Relaxed structures from a DFT study of SiH4 adsorbed on Rh(111) precovered with 7.0 Cl per nm²

They can include metastable forms and reference structures, such as a clean host or a free molecule. Learned potentials proposed many of the starting structures, and made any amorphous part.

A slab (Cl7H4Rh64Si), relaxed in rev-vdW-DF2 with the first 32 atoms held:
76
Lattice="10.7803 0 0 -5.3901 9.336 0 0 0 25" pbc="T T F"
Rh 0 1.556 6
Rh 2.695 1.556 6
Rh 5.39 1.556 6
Rh 8.085 1.556 6
Rh -1.347 3.89 6
Rh 1.347 3.89 6
Rh 4.043 3.89 6
Rh 6.738 3.89 6
Rh -2.695 6.224 6
Rh 0 6.224 6
Rh 2.695 6.224 6
Rh 5.39 6.224 6
Rh -4.043 8.558 6
Rh -1.348 8.558 6
Rh 1.348 8.558 6
Rh 4.043 8.558 6
Rh 1.347 0.778 8.2
Rh 4.043 0.778 8.2
Rh 6.738 0.778 8.2
Rh 9.433 0.778 8.2
Rh 0 3.112 8.2
Rh 2.695 3.112 8.2
Rh 5.39 3.112 8.2
Rh 8.085 3.112 8.2
Rh -1.347 5.446 8.2
Rh 1.347 5.446 8.2
Rh 4.043 5.446 8.2
Rh 6.738 5.446 8.2
Rh -2.695 7.78 8.2
Rh 0 7.78 8.2
Rh 2.695 7.78 8.2
Rh 5.39 7.78 8.2
Rh 5.382 0.004 10.348
Rh -0.008 0.013 10.394
Rh 8.08 0.008 10.377
Rh 1.353 2.33 10.376
Rh 4.039 2.347 10.373
Rh 6.722 2.336 10.403
Rh 9.42 2.324 10.372
Rh -2.691 4.665 10.372
Rh 0.002 4.683 10.372
Rh 2.68 4.668 10.394
Rh 5.37 4.67 10.379
Rh -1.358 7.014 10.403
Rh 1.338 7.002 10.376
Rh 4.051 6.997 10.385
Rh 6.726 7.019 10.379
Rh -2.708 9.333 10.372
Rh -0.005 1.54 12.539
Rh 2.682 1.563 12.523
Rh 5.395 1.583 12.542
Rh -1.353 3.893 12.519
Rh 1.359 3.901 12.54
Rh 6.726 3.872 12.543
Rh -2.686 6.243 12.542
Rh 5.382 6.229 12.532
Rh -1.369 8.541 12.542
Rh 8.048 1.585 12.588
Rh 4.01 3.912 12.622
Rh -0.044 6.241 12.588
Rh 2.678 6.197 12.617
Rh -4.079 8.575 12.622
Rh 1.304 8.582 12.57
Rh 4.056 8.585 12.619
H 2.573 5.964 14.222
H 1.09 8.706 14.182
H 4.21 8.795 14.222
Si 2.648 7.807 14.311
Cl 4.046 0.775 14.361
Cl 0.024 3.097 14.376
Cl 6.765 5.43 14.376
Cl 7.714 1.813 14.864
Cl 3.833 3.918 14.917
Cl -0.404 6.42 14.865
Cl -4.173 8.722 14.917
H 2.646 7.809 15.795

A slab (Cl7H4Rh64Si), relaxed in rev-vdW-DF2 with the first 32 atoms held:
76
Lattice="10.7803 0 0 -5.3901 9.336 0 0 0 25" pbc="T T F"
Rh 0 1.556 6
Rh 2.695 1.556 6
Rh 5.39 1.556 6
Rh 8.085 1.556 6
Rh -1.347 3.89 6
Rh 1.347 3.89 6
Rh 4.043 3.89 6
Rh 6.738 3.89 6
Rh -2.695 6.224 6
Rh 0 6.224 6
Rh 2.695 6.224 6
Rh 5.39 6.224 6
Rh -4.043 8.558 6
Rh -1.348 8.558 6
Rh 1.348 8.558 6
Rh 4.043 8.558 6
Rh 1.347 0.778 8.2
Rh 4.043 0.778 8.2
Rh 6.738 0.778 8.2
Rh 9.433 0.778 8.2
Rh 0 3.112 8.2
Rh 2.695 3.112 8.2
Rh 5.39 3.112 8.2
Rh 8.085 3.112 8.2
Rh -1.347 5.446 8.2
Rh 1.347 5.446 8.2
Rh 4.043 5.446 8.2
Rh 6.738 5.446 8.2
Rh -2.695 7.78 8.2
Rh 0 7.78 8.2
Rh 2.695 7.78 8.2
Rh 5.39 7.78 8.2
Rh -0.005 4.668 10.342
Rh -4.042 7.002 10.348
Rh 2.699 0.001 10.398
Rh 5.388 0.003 10.412
Rh 8.075 0.011 10.398
Rh 10.77 0.01 10.35
Rh 1.354 2.339 10.366
Rh 4.038 2.338 10.407
Rh 6.735 2.343 10.403
Rh 9.432 2.331 10.398
Rh 2.696 4.67 10.394
Rh 5.383 4.66 10.398
Rh 8.084 4.652 10.36
Rh -1.357 7.005 10.394
Rh 1.331 7.01 10.36
Rh 4.036 7 10.35
Rh -1.343 3.877 12.527
Rh 1.34 3.91 12.53
Rh -2.692 6.209 12.532
Rh -0.024 6.215 12.53
Rh 2.674 6.228 12.538
Rh 5.363 6.212 12.513
Rh -4.032 8.543 12.516
Rh 4.042 8.575 12.511
Rh 0.01 1.566 12.556
Rh 2.679 1.57 12.561
Rh 4.03 3.908 12.586
Rh 6.747 3.896 12.557
Rh -1.366 8.542 12.585
Rh 1.336 8.541 12.558
Rh 5.356 1.548 12.652
Rh 8.116 1.544 12.716
H 4.883 1.558 14.2
H 8.706 1.59 14.203
Cl -0.031 4.633 14.432
Cl 5.35 7.798 14.382
Cl 1.362 1.509 14.539
Cl 7.341 5.143 14.52
Cl 2.01 7.355 14.521
Si 6.705 1.565 14.613
Cl 3.836 4.175 14.847
Cl -1.52 8.249 14.846
H 6.706 0.385 15.519
H 6.696 2.759 15.498

A slab (Cl7H4Rh64Si), relaxed in rev-vdW-DF2 with the first 32 atoms held:
76
Lattice="10.7803 0 0 -5.3901 9.336 0 0 0 25" pbc="T T F"
Rh 0 1.556 6
Rh 2.695 1.556 6
Rh 5.39 1.556 6
Rh 8.085 1.556 6
Rh -1.347 3.89 6
Rh 1.347 3.89 6
Rh 4.043 3.89 6
Rh 6.738 3.89 6
Rh -2.695 6.224 6
Rh 0 6.224 6
Rh 2.695 6.224 6
Rh 5.39 6.224 6
Rh -4.043 8.558 6
Rh -1.348 8.558 6
Rh 1.348 8.558 6
Rh 4.043 8.558 6
Rh 1.347 0.778 8.2
Rh 4.043 0.778 8.2
Rh 6.738 0.778 8.2
Rh 9.433 0.778 8.2
Rh 0 3.112 8.2
Rh 2.695 3.112 8.2
Rh 5.39 3.112 8.2
Rh 8.085 3.112 8.2
Rh -1.347 5.446 8.2
Rh 1.347 5.446 8.2
Rh 4.043 5.446 8.2
Rh 6.738 5.446 8.2
Rh -2.695 7.78 8.2
Rh 0 7.78 8.2
Rh 2.695 7.78 8.2
Rh 5.39 7.78 8.2
Rh -0.007 4.673 10.343
Rh 4.033 7.01 10.347
Rh 0.005 0.009 10.351
Rh 5.385 0.005 10.419
Rh 1.339 2.33 10.391
Rh 4.039 2.324 10.403
Rh 6.74 2.327 10.377
Rh 9.427 2.341 10.361
Rh 2.694 4.654 10.356
Rh 5.389 4.673 10.383
Rh 8.078 4.668 10.397
Rh -4.032 7.002 10.368
Rh -1.351 7.003 10.396
Rh 1.336 7.007 10.399
Rh -2.705 9.333 10.393
Rh 2.685 9.331 10.39
Rh -0.012 1.574 12.547
Rh 8.106 1.561 12.548
Rh -1.346 3.91 12.533
Rh 1.332 3.888 12.53
Rh 4.016 3.898 12.534
Rh 0.004 6.225 12.541
Rh 2.691 6.21 12.54
Rh 5.406 6.22 12.515
Rh -4.033 8.573 12.53
Rh 4.024 8.556 12.502
Rh 5.414 1.566 12.568
Rh 6.748 3.885 12.555
Rh -2.706 6.211 12.587
Rh 1.358 8.544 12.594
Rh 2.677 1.585 12.693
Rh -1.331 8.544 12.655
H 2.313 2.082 14.169
H -1.163 8.134 14.214
Cl 0.101 4.727 14.428
Cl 5.339 7.832 14.362
Cl 9.469 1.612 14.54
Cl 6.09 2.746 14.538
Cl 3.474 5.084 14.528
Si 3.295 0.352 14.6
Cl -2.878 5.921 14.862
Cl 1.564 8.365 14.861
H -3.175 9.092 15.433
H 4.285 0.939 15.545

A slab (Cl7H4Rh64Si), relaxed in rev-vdW-DF2 with the first 32 atoms held:
76
Lattice="10.7803 0 0 -5.3901 9.336 0 0 0 25" pbc="T T F"
Rh 0 1.556 6
Rh 2.695 1.556 6
Rh 5.39 1.556 6
Rh 8.085 1.556 6
Rh -1.347 3.89 6
Rh 1.347 3.89 6
Rh 4.043 3.89 6
Rh 6.738 3.89 6
Rh -2.695 6.224 6
Rh 0 6.224 6
Rh 2.695 6.224 6
Rh 5.39 6.224 6
Rh -4.043 8.558 6
Rh -1.348 8.558 6
Rh 1.348 8.558 6
Rh 4.043 8.558 6
Rh 1.347 0.778 8.2
Rh 4.043 0.778 8.2
Rh 6.738 0.778 8.2
Rh 9.433 0.778 8.2
Rh 0 3.112 8.2
Rh 2.695 3.112 8.2
Rh 5.39 3.112 8.2
Rh 8.085 3.112 8.2
Rh -1.347 5.446 8.2
Rh 1.347 5.446 8.2
Rh 4.043 5.446 8.2
Rh 6.738 5.446 8.2
Rh -2.695 7.78 8.2
Rh 0 7.78 8.2
Rh 2.695 7.78 8.2
Rh 5.39 7.78 8.2
Rh 2.685 0.004 10.35
Rh 2.691 4.674 10.341
Rh 8.083 0.004 10.352
Rh 10.777 0.002 10.394
Rh -1.349 2.341 10.407
Rh 1.345 2.337 10.395
Rh 4.052 2.344 10.357
Rh 6.745 2.342 10.399
Rh -2.699 4.681 10.391
Rh -0.003 4.671 10.393
Rh 5.39 4.678 10.392
Rh -1.345 6.992 10.364
Rh 1.344 7.002 10.389
Rh 4.039 7.006 10.389
Rh 6.727 6.994 10.363
Rh -0.006 9.331 10.385
Rh 8.077 1.548 12.547
Rh 5.384 1.564 12.537
Rh 1.343 3.883 12.536
Rh 4.035 3.906 12.527
Rh -2.707 6.207 12.531
Rh 2.686 6.214 12.539
Rh -1.334 8.545 12.513
Rh -4.07 8.565 12.519
Rh 1.341 8.551 12.548
Rh 0.026 1.55 12.578
Rh 2.715 1.567 12.552
Rh 0 6.235 12.581
Rh 5.369 6.239 12.581
Rh 4.032 8.563 12.557
Rh -1.324 3.881 12.661
Rh 6.705 3.881 12.672
H -0.86 3.914 14.207
H 6.174 3.878 14.189
Cl -2.737 7.812 14.349
Cl 7.999 0.005 14.432
Cl 2.657 4.56 14.405
Cl 4.173 1.454 14.543
Si 8.079 3.91 14.592
Cl 0.392 1.405 14.832
Cl 0.183 6.588 14.847
Cl 5.101 6.639 14.829
H 8.071 2.724 15.496
H -2.72 5.123 15.454

A slab (Cl7H4Rh64Si), relaxed in rev-vdW-DF2 with the first 32 atoms held:
76
Lattice="10.7803 0 0 -5.3901 9.336 0 0 0 25" pbc="T T F"
Rh 0 1.556 6
Rh 2.695 1.556 6
Rh 5.39 1.556 6
Rh 8.085 1.556 6
Rh -1.347 3.89 6
Rh 1.347 3.89 6
Rh 4.043 3.89 6
Rh 6.738 3.89 6
Rh -2.695 6.224 6
Rh 0 6.224 6
Rh 2.695 6.224 6
Rh 5.39 6.224 6
Rh -4.043 8.558 6
Rh -1.348 8.558 6
Rh 1.348 8.558 6
Rh 4.043 8.558 6
Rh 1.347 0.778 8.2
Rh 4.043 0.778 8.2
Rh 6.738 0.778 8.2
Rh 9.433 0.778 8.2
Rh 0 3.112 8.2
Rh 2.695 3.112 8.2
Rh 5.39 3.112 8.2
Rh 8.085 3.112 8.2
Rh -1.347 5.446 8.2
Rh 1.347 5.446 8.2
Rh 4.043 5.446 8.2
Rh 6.738 5.446 8.2
Rh -2.695 7.78 8.2
Rh 0 7.78 8.2
Rh 2.695 7.78 8.2
Rh 5.39 7.78 8.2
Rh 1.346 6.998 10.342
Rh 5.385 0.003 10.353
Rh 8.091 0.017 10.39
Rh -1.351 2.339 10.353
Rh 1.363 2.327 10.403
Rh 6.722 2.33 10.366
Rh 4.028 2.357 10.386
Rh -2.695 4.679 10.374
Rh -0.019 4.663 10.4
Rh 2.678 4.669 10.398
Rh 5.401 4.669 10.365
Rh -1.362 7.013 10.394
Rh 4.047 7.003 10.382
Rh 6.727 6.994 10.399
Rh -2.708 9.331 10.357
Rh 5.377 9.332 10.363
Rh 8.062 1.541 12.536
Rh 5.406 1.556 12.531
Rh -1.351 3.91 12.55
Rh 6.724 3.889 12.515
Rh -0.001 6.243 12.546
Rh 5.393 6.214 12.542
Rh 2.665 6.26 12.527
Rh -1.338 8.551 12.517
Rh 1.367 8.576 12.525
Rh 2.69 1.547 12.585
Rh -0.019 1.589 12.595
Rh 4.068 3.916 12.583
Rh -2.68 6.236 12.597
Rh -4.024 8.52 12.624
Rh 4.029 8.569 12.569
Rh 1.287 3.916 12.654
H 2.717 3.116 13.457
H -0.301 1.936 14.146
H -3.822 8.107 14.17
Cl 4.191 0.722 14.433
Cl 7.915 3.007 14.421
Cl 1.277 7.21 14.442
Si 0.55 0.331 14.45
Cl 4.596 5.183 14.542
Cl 0.767 4.062 14.926
Cl -2.38 6.305 14.882
Cl 4.178 8.691 15.179
H 1.246 0.746 15.695

A slab (Cl7H4Rh64Si), relaxed in rev-vdW-DF2 with the first 32 atoms held:
76
Lattice="10.7803 0 0 -5.3901 9.336 0 0 0 25" pbc="T T F"
Rh 0 1.556 6
Rh 2.695 1.556 6
Rh 5.39 1.556 6
Rh 8.085 1.556 6
Rh -1.347 3.89 6
Rh 1.347 3.89 6
Rh 4.043 3.89 6
Rh 6.738 3.89 6
Rh -2.695 6.224 6
Rh 0 6.224 6
Rh 2.695 6.224 6
Rh 5.39 6.224 6
Rh -4.043 8.558 6
Rh -1.348 8.558 6
Rh 1.348 8.558 6
Rh 4.043 8.558 6
Rh 1.347 0.778 8.2
Rh 4.043 0.778 8.2
Rh 6.738 0.778 8.2
Rh 9.433 0.778 8.2
Rh 0 3.112 8.2
Rh 2.695 3.112 8.2
Rh 5.39 3.112 8.2
Rh 8.085 3.112 8.2
Rh -1.347 5.446 8.2
Rh 1.347 5.446 8.2
Rh 4.043 5.446 8.2
Rh 6.738 5.446 8.2
Rh -2.695 7.78 8.2
Rh 0 7.78 8.2
Rh 2.695 7.78 8.2
Rh 5.39 7.78 8.2
Rh 8.089 0.012 10.377
Rh -1.345 2.336 10.361
Rh 1.358 2.327 10.372
Rh 4.034 2.346 10.372
Rh 6.718 2.329 10.367
Rh -2.696 4.671 10.362
Rh -0.013 4.663 10.386
Rh 2.682 4.68 10.405
Rh 5.396 4.669 10.373
Rh -1.361 7.019 10.374
Rh 1.339 6.989 10.374
Rh 4.046 7.002 10.367
Rh 6.728 6.997 10.413
Rh -2.714 9.331 10.373
Rh 0.002 9.329 10.365
Rh 5.378 9.334 10.412
Rh 8.073 1.544 12.535
Rh 2.693 1.569 12.526
Rh 5.395 1.558 12.527
Rh -1.353 3.889 12.509
Rh 6.724 3.881 12.525
Rh 2.653 6.211 12.539
Rh -1.348 8.558 12.523
Rh 1.336 8.569 12.521
Rh 0.019 1.554 12.559
Rh 1.353 3.886 12.568
Rh 4.044 3.901 12.552
Rh -2.689 6.247 12.565
Rh -0.012 6.233 12.564
Rh 5.414 6.195 12.568
Rh -4.073 8.546 12.575
Rh 4.049 8.589 12.556
Cl 4.101 0.822 14.41
Cl 7.933 2.991 14.424
Cl 2.603 7.87 14.407
Cl 0.674 2.752 14.536
Cl -1.318 6.221 14.539
Cl 4.663 5.001 14.552
Cl -4.424 8.39 14.825
H 1.353 5.493 16.075
H 2.782 3.731 16.953
Si 2.138 5.04 17.259
H 3.185 6.052 17.573
H 1.223 4.884 18.424
